Relaxed structures from a DFT study of O on C's site in SiC (P63mc); 4H polytype

They can include metastable forms, forms that only their symmetry keeps from distorting, and reference structures, such as a clean host or a free molecule. Many lattices were held, and may come from another functional. Learned potentials proposed many of the starting structures, and made any amorphous part.

A supercell with the defect (47 C, 1 O and 48 Si atoms, charge +2), relaxed in r2SCAN:
96
Lattice="9.2337 5.3311 0 -9.2337 5.3311 0 0 5.3311 10.0772" pbc="T T T"
C -1.542 2.664 1.91
C 1.538 2.663 1.89
C -6.153 5.329 1.89
C -3.078 5.334 1.889
C -0.003 5.329 1.89
C 3.076 5.328 1.89
C 6.156 5.333 1.911
C -4.616 7.998 1.89
C -1.539 7.998 1.89
C 1.54 7.995 1.89
C 4.62 7.995 1.91
C 0.002 10.659 1.889
Si 6.157 7.107 2.392
Si 0.011 1.767 2.51
Si 1.536 4.439 2.516
Si 4.606 4.437 2.511
Si -4.614 4.454 2.511
Si -1.54 4.454 2.511
Si -6.155 7.107 2.514
Si -3.077 7.111 2.517
Si 0.001 7.107 2.514
Si 3.069 7.099 2.511
Si -1.526 9.768 2.511
Si 1.543 9.771 2.516
C -1.554 4.429 4.409
C 1.54 4.441 4.413
C -6.155 7.106 4.411
C -3.077 7.107 4.414
C 0.001 7.107 4.41
C 3.097 7.099 4.41
O 6.156 7.105 4.417
C -4.613 9.792 4.409
C -1.54 9.792 4.409
C 1.54 9.772 4.413
C 4.634 9.76 4.409
C -0.017 12.43 4.41
Si 0.008 5.335 5.045
Si -7.687 8.001 5.045
Si -4.616 7.988 5.045
Si -1.539 7.988 5.045
Si 1.532 8.002 5.046
Si 3.07 10.665 5.045
Si -3.077 5.341 5.051
Si 3.07 5.325 5.052
Si 4.521 8.052 5.077
Si 7.79 8.051 5.076
Si -3.077 10.554 5.075
Si 0.009 10.656 5.052
C -0.003 5.331 6.926
C -4.618 8 6.927
C -1.539 8 6.927
C 1.539 7.996 6.927
C 4.631 7.989 6.916
C -6.159 10.661 6.929
C -3.079 10.681 6.914
C 0.001 10.661 6.929
C 3.079 10.663 6.926
C 6.155 10.666 6.929
C -1.555 13.32 6.915
C 1.537 13.326 6.927
Si -1.539 6.223 7.56
Si 1.536 6.221 7.562
Si -6.158 8.885 7.562
Si -3.079 8.877 7.558
Si 0 8.885 7.563
Si 3.067 8.893 7.561
Si 6.154 8.901 7.563
Si -4.629 11.547 7.564
Si -1.529 11.546 7.564
Si 1.539 11.552 7.563
Si 4.614 11.554 7.56
Si 0.009 14.224 7.561
C -4.617 11.554 9.45
C -1.541 11.554 9.45
C -0.004 14.216 9.45
C -1.539 6.223 9.455
C 1.538 6.22 9.454
C -6.157 8.886 9.459
C -3.079 8.893 9.451
C 0 8.886 9.459
C 3.08 8.885 9.45
C 6.155 8.889 9.455
C 1.538 11.551 9.454
C 4.616 11.554 9.456
Si 0.003 5.331 10.071
Si -4.618 7.999 10.061
Si -1.538 7.999 10.061
Si 1.54 7.994 10.074
Si 4.616 7.997 10.075
Si -6.157 10.664 10.074
Si -3.078 10.67 10.072
Si 0.001 10.664 10.074
Si 3.076 10.662 10.072
Si 6.156 10.667 10.061
Si -1.538 13.328 10.075
Si 1.538 13.325 10.074

A supercell with the defect (47 C, 1 O and 48 Si atoms, charge +2), relaxed in HSE06:
96
Lattice="9.2337 5.3311 0 -9.2337 5.3311 0 0 5.3311 10.0772" pbc="T T T"
C -1.542 2.664 1.911
C 1.538 2.664 1.89
C -6.153 5.329 1.89
C -3.078 5.334 1.889
C -0.003 5.329 1.891
C 3.075 5.328 1.89
C 6.156 5.333 1.912
C -4.616 7.998 1.89
C -1.539 7.998 1.89
C 1.54 7.995 1.89
C 4.62 7.995 1.911
C 0.003 10.659 1.889
Si 6.157 7.107 2.394
Si 0.011 1.767 2.51
Si 1.536 4.439 2.516
Si 4.606 4.437 2.511
Si -4.614 4.454 2.511
Si -1.54 4.454 2.511
Si -6.155 7.107 2.514
Si -3.077 7.111 2.517
Si 0.001 7.107 2.514
Si 3.068 7.099 2.51
Si -1.526 9.768 2.511
Si 1.543 9.771 2.516
C -1.555 4.429 4.409
C 1.539 4.441 4.413
C -6.155 7.106 4.411
C -3.077 7.107 4.414
C 0.001 7.107 4.41
C 3.097 7.098 4.41
O 6.157 7.105 4.417
C -4.614 9.792 4.409
C -1.54 9.792 4.409
C 1.54 9.772 4.413
C 4.634 9.76 4.409
C -0.018 12.429 4.409
Si 0.007 5.334 5.044
Si -7.687 8.001 5.045
Si -4.616 7.989 5.045
Si -1.539 7.988 5.045
Si 1.532 8.001 5.045
Si 3.071 10.665 5.045
Si -3.078 5.341 5.051
Si 3.069 5.325 5.051
Si 7.789 8.05 5.075
Si 4.523 8.051 5.076
Si -3.077 10.555 5.074
Si 0.01 10.656 5.051
C -0.003 5.331 6.926
C -4.618 8 6.927
C -1.539 8 6.927
C 1.54 7.996 6.927
C 4.632 7.989 6.916
C -6.159 10.661 6.929
C -3.079 10.682 6.914
C 0.001 10.661 6.93
C 3.08 10.662 6.926
C 6.155 10.666 6.93
C -1.556 13.32 6.915
C 1.537 13.326 6.927
Si -1.539 6.224 7.56
Si 1.536 6.221 7.562
Si -6.159 8.885 7.563
Si -3.079 8.878 7.558
Si 0 8.885 7.563
Si 3.067 8.892 7.561
Si 6.154 8.901 7.564
Si -4.63 11.546 7.564
Si -1.529 11.546 7.564
Si 1.54 11.552 7.562
Si 4.614 11.555 7.56
Si 0.008 14.223 7.56
C 3.081 8.885 9.45
C -4.617 11.554 9.45
C -1.54 11.554 9.45
C -0.004 14.216 9.449
C -1.54 6.223 9.456
C 1.538 6.22 9.453
C -6.157 8.886 9.459
C -3.079 8.893 9.452
C 0 8.887 9.459
C 6.155 8.889 9.455
C 1.538 11.551 9.454
C 4.616 11.554 9.456
Si 0.003 5.331 10.071
Si -4.618 7.999 10.061
Si -1.538 7.999 10.061
Si 1.54 7.995 10.073
Si 4.616 7.998 10.075
Si -6.157 10.664 10.074
Si -3.078 10.67 10.072
Si 0.001 10.664 10.074
Si 3.076 10.662 10.071
Si 6.156 10.667 10.061
Si -1.538 13.328 10.075
Si 1.538 13.325 10.073

A supercell with the defect (47 C, 1 O and 48 Si atoms, charge +2), relaxed in PBEsol:
96
Lattice="9.2337 5.3311 0 -9.2337 5.3311 0 0 5.3311 10.0772" pbc="T T T"
C -1.54 2.665 1.911
C 1.539 2.664 1.889
C -6.154 5.33 1.89
C -3.078 5.334 1.889
C -0.002 5.329 1.89
C 3.075 5.328 1.889
C 6.156 5.331 1.913
C -4.617 7.997 1.89
C -1.539 7.997 1.89
C 1.539 7.995 1.889
C 4.618 7.996 1.911
C 0.003 10.658 1.888
Si 6.157 7.107 2.396
Si 0.012 1.767 2.509
Si 1.536 4.439 2.516
Si 4.605 4.436 2.511
Si -4.615 4.455 2.511
Si -1.54 4.455 2.511
Si -6.155 7.107 2.514
Si -3.077 7.111 2.518
Si 0.001 7.107 2.514
Si 3.067 7.099 2.51
Si -1.525 9.767 2.511
Si 1.543 9.77 2.516
C -1.555 4.431 4.408
C 1.539 4.44 4.412
C -6.155 7.106 4.41
C -3.077 7.108 4.413
C 0.001 7.107 4.41
C 3.096 7.098 4.409
O 6.156 7.105 4.416
C -4.615 9.792 4.408
C -1.538 9.792 4.408
C 1.541 9.771 4.412
C 4.635 9.762 4.408
C -0.016 12.428 4.408
Si 0.006 5.334 5.044
Si -7.688 8 5.045
Si -4.616 7.99 5.045
Si -1.538 7.99 5.045
Si 1.533 8.001 5.045
Si 3.072 10.665 5.045
Si -3.077 5.343 5.051
Si 3.068 5.325 5.051
Si 7.788 8.049 5.075
Si 4.524 8.05 5.076
Si -3.077 10.557 5.073
Si 0.011 10.655 5.052
C -0.004 5.331 6.926
C -4.619 8 6.927
C -1.538 8.001 6.927
C 1.54 7.995 6.927
C 4.632 7.989 6.918
C -6.159 10.661 6.929
C -3.079 10.682 6.915
C 0.002 10.661 6.93
C 3.08 10.662 6.926
C 6.155 10.667 6.93
C -1.557 13.32 6.916
C 1.537 13.326 6.927
Si -1.539 6.224 7.561
Si 1.535 6.221 7.562
Si -6.159 8.885 7.563
Si -3.079 8.879 7.557
Si 0 8.885 7.563
Si 3.068 8.892 7.56
Si 6.154 8.902 7.565
Si -4.63 11.546 7.565
Si -1.529 11.546 7.565
Si 1.54 11.552 7.562
Si 4.614 11.555 7.561
Si 0.007 14.223 7.559
C 3.081 8.885 9.45
C -0.005 14.215 9.449
C -1.539 6.223 9.456
C 1.538 6.22 9.453
C -6.157 8.886 9.459
C -3.079 8.894 9.452
C 0 8.886 9.459
C 6.155 8.889 9.457
C -4.617 11.554 9.45
C -1.54 11.554 9.451
C 1.538 11.551 9.453
C 4.616 11.554 9.457
Si 0.003 5.331 10.07
Si -4.617 7.999 10.062
Si -1.538 7.999 10.062
Si 1.541 7.994 10.073
Si 4.616 7.997 10.075
Si -6.157 10.664 10.074
Si -3.078 10.67 10.073
Si 0.001 10.664 10.074
Si 3.076 10.662 10.071
Si 6.156 10.667 10.063
Si -1.538 13.328 10.075
Si 1.537 13.325 10.073

A supercell with the defect (47 C, 1 O and 48 Si atoms, charge +2), relaxed in RPBE:
96
Lattice="9.2337 5.3311 0 -9.2337 5.3311 0 0 5.3311 10.0772" pbc="T T T"
C -1.54 2.665 1.91
C 1.539 2.664 1.89
C -6.154 5.33 1.89
C -3.078 5.334 1.889
C -0.002 5.329 1.89
C 3.075 5.328 1.889
C 6.156 5.331 1.912
C -4.617 7.998 1.89
C -1.539 7.997 1.89
C 1.539 7.995 1.889
C 4.618 7.996 1.91
C 0.003 10.659 1.888
Si 6.157 7.107 2.391
Si 0.012 1.767 2.51
Si 1.536 4.439 2.516
Si 4.605 4.436 2.511
Si -4.615 4.455 2.511
Si -1.54 4.455 2.511
Si -6.155 7.107 2.514
Si -3.077 7.111 2.518
Si 0.001 7.107 2.514
Si 3.068 7.099 2.51
Si -1.525 9.767 2.511
Si 1.543 9.77 2.516
C -1.555 4.431 4.408
C 1.539 4.44 4.412
C -6.155 7.106 4.41
C -3.077 7.108 4.413
C 0.001 7.107 4.41
C 3.095 7.098 4.409
O 6.156 7.105 4.416
C -4.615 9.791 4.408
C -1.538 9.791 4.408
C 1.541 9.772 4.412
C 4.634 9.763 4.408
C -0.016 12.428 4.408
Si 0.007 5.334 5.044
Si -7.688 8 5.045
Si -4.617 7.989 5.045
Si -1.538 7.989 5.045
Si 1.533 8.001 5.045
Si 3.071 10.665 5.045
Si -3.077 5.343 5.051
Si 3.068 5.325 5.051
Si 4.52 8.052 5.078
Si 7.791 8.051 5.076
Si -3.077 10.553 5.075
Si 0.011 10.656 5.052
C -0.004 5.331 6.926
C -4.619 8 6.927
C -1.538 8 6.927
C 1.54 7.995 6.927
C 4.632 7.989 6.918
C -6.159 10.661 6.929
C -3.079 10.682 6.916
C 0.002 10.661 6.93
C 3.08 10.663 6.927
C 6.155 10.667 6.93
C -1.556 13.32 6.917
C 1.537 13.326 6.927
Si -1.539 6.224 7.561
Si 1.535 6.221 7.562
Si -6.159 8.885 7.563
Si -3.079 8.878 7.558
Si 0.001 8.885 7.563
Si 3.068 8.892 7.561
Si 6.154 8.902 7.565
Si -4.63 11.546 7.565
Si -1.528 11.546 7.565
Si 1.54 11.552 7.562
Si 4.614 11.555 7.561
Si 0.007 14.223 7.56
C 3.081 8.885 9.45
C -0.004 14.215 9.449
C -1.539 6.223 9.456
C 1.538 6.22 9.453
C -6.157 8.886 9.459
C -3.079 8.893 9.452
C 0 8.887 9.459
C 6.155 8.888 9.456
C -4.617 11.554 9.45
C -1.54 11.554 9.45
C 1.538 11.551 9.453
C 4.616 11.554 9.456
Si 0.003 5.331 10.07
Si -4.618 7.999 10.062
Si -1.538 8 10.061
Si 1.541 7.994 10.073
Si 4.616 7.997 10.075
Si -6.157 10.664 10.074
Si -3.078 10.67 10.073
Si 0.001 10.664 10.074
Si 3.076 10.662 10.071
Si 6.156 10.667 10.062
Si -1.538 13.328 10.075
Si 1.538 13.325 10.073
